Crystal record: Cu2GeP2 (I-42d)

Cu2GeP2 was modelled from Cu2SiP2 (I-42d; itself a constructed crystal) by replacing Si by Ge.

How was it computed?
VASP relaxed the cell in r2SCAN, with PBE PAW potentials (P, Cu, Ge_d), a 500 eV cutoff, Gaussian smearing of 0.1 eV. A copy was also relaxed with the machine-learned potential PET-OMAD-S.

Computing times, on virtual CPUs of a shared Intel Xeon server
Method | k-points | One run
r2SCAN (VASP) | 7×7×7 | not given
rSCAN (GPAW) | 7×7×7 | 4.8 min on 6 CPUs
mBEEF (VASP) | 7×7×7 | not given
HSE06 (VASP) | 4×4×4 | not given
PET-OMAD-S | n/a | under 1 s on 1 CPU
One run is the wall time to compute the 10-atom cell from scratch, at fixed geometry with those k-points, plus any analysis of its bands, orbitals and charges, which differs between methods.

A machine-learned potential finds that this structure, once disturbed, distorts and gains at least 14 meV per atom. The formation energy's elemental references include orthorhombic P. Optical values are for the mean permittivity over polarisations, from direct transitions, broadened by 0.1 eV or more, and lack excitons, local fields and phonons. They have a k-mesh of their own (12×12×12), which can leave them a few per cent off. Free electrons have Gaussian fillings of 0.2 eV here, and an assumed damping of 0.1 eV. In tests on known metals, the reflectance of orange or red light was typically 5 points off, but up to 30 in coloured ones such as copper and gold. In tests on known crystals, the index and extinction at 193 nm were typically 0.1 off, and at times 0.6.

Where are the atoms?
The crystal is tetragonal (I-42d). Its primitive cell in POSCAR format:
Cu2GeP2
1.0
-3.2178 3.2178 3.9471
3.2178 -3.2178 3.9471
3.2178 3.2178 -3.9471
Ge P Cu
2 4 4
Direct
0 0 0
0.75 0.25 0.5
0.375 0.9157 0.0407
0.0843 0.125 0.4593
0.875 0.3343 0.9593
0.6657 0.625 0.5407
0.375 0.5611 0.6861
0.4389 0.125 0.8139
0.875 0.6889 0.3139
0.3111 0.625 0.1861

Cu has 3 P at 2.28 to 2.32 Å; Ge has 4 P at 2.32 Å.

What is known of its stability?
At 0 K, PET-OMAD-S finds it unstable, with imaginary vibration at the zone centre (down to 81i cm⁻¹).

What does the calculation predict?
Property | r2SCAN | PET-OMAD-S
Formation energy (eV/atom) | −0.028 | −0.003
Volume per atom (Å³) | 16.35 | 16.09
Reflectance at 589 nm (%) | 47.3 | n/a
Refractive index at 589 nm | 5.07 | n/a
Extinction coefficient at 193 nm | 2.40 | n/a

It has no band gap in r2SCAN.